Cs2Na2HfSe3S (P1)

Cs2Na2HfSe3S was modelled from Cs2Ag2HfSe4 (C222; itself a constructed crystal) by replacing 25% of the Se by S in an ordered pattern, then replacing Ag by Na.

Method
Our DFT code relaxed the cell in r2SCAN, with our DFT code's soft PAW datasets, plane waves to 500 eV, Gaussian smearing of 0.02 eV. That geometry also served for the hybrid HSE06 (our DFT code).

Computing times, on virtual CPUs of a shared AMD EPYC server
Method | k-points | One run
r2SCAN (our DFT code) | 5×5×4 | 3.6 min on 1 CPU
HSE06 (our DFT code) | 3×3×3 | 88 s on 2 CPUs
ωB97X (VASP) | 3×3×3 | not given
One run is the wall time to compute the 9-atom cell from scratch, at fixed geometry with those k-points, plus any analysis of its bands, orbitals and charges, which differs between methods.

An atom moved by 0.9 Å as the cell relaxed, so its bonds may not be those that it was built with. The cell's proportions changed by 22% as it relaxed. The formation energy's elemental references include the S8 molecule.

Structure
The crystal is triclinic (P1). Its primitive cell in POSCAR format:
Cs2Na2HfSe3S
1.0
3.5814 -7.2778 0.4648
3.2983 7.1569 -0.4674
-0.0127 -0.4436 6.8675
S Se Na Cs Hf
1 3 2 2 1
Direct
0.7652 0.588 0.7597
0.1784 0.3975 0.8268
0.6155 0.8069 0.2411
0.3817 0.1668 0.1688
0.9945 0.9826 0.9834
0.4573 0.4572 0.4993
0.015 0.5791 0.2744
0.6045 0.032 0.7495
0.4877 0.4898 0.9971

Properties
Method | Band gap (eV) | Formation energy (eV/atom) | Volume per atom (Å³) | Mean static permittivity
r2SCAN | 3.20 | −1.513 | 37.72 | 7.2
HSE06 | 3.54 | n/a | n/a | n/a

In r2SCAN the gap is indirect; the valence edge is mainly Se p. ωB97X typically makes a semiconductor's gap 4.2 eV too wide. The hybrid ωB97X in the program VASP disagrees on the band gap, giving 7.53 eV. Local-orbital rev-vdW-DF2 in the program CP2K has no result, as it failed a test of convergence. mBJ in the program VASP has no result, as it failed a test of convergence.

Stability
At 0 K, r2SCAN finds no imaginary vibration at the zone centre, though PBEsol in our DFT code finds a vibration that is very soft or unstable.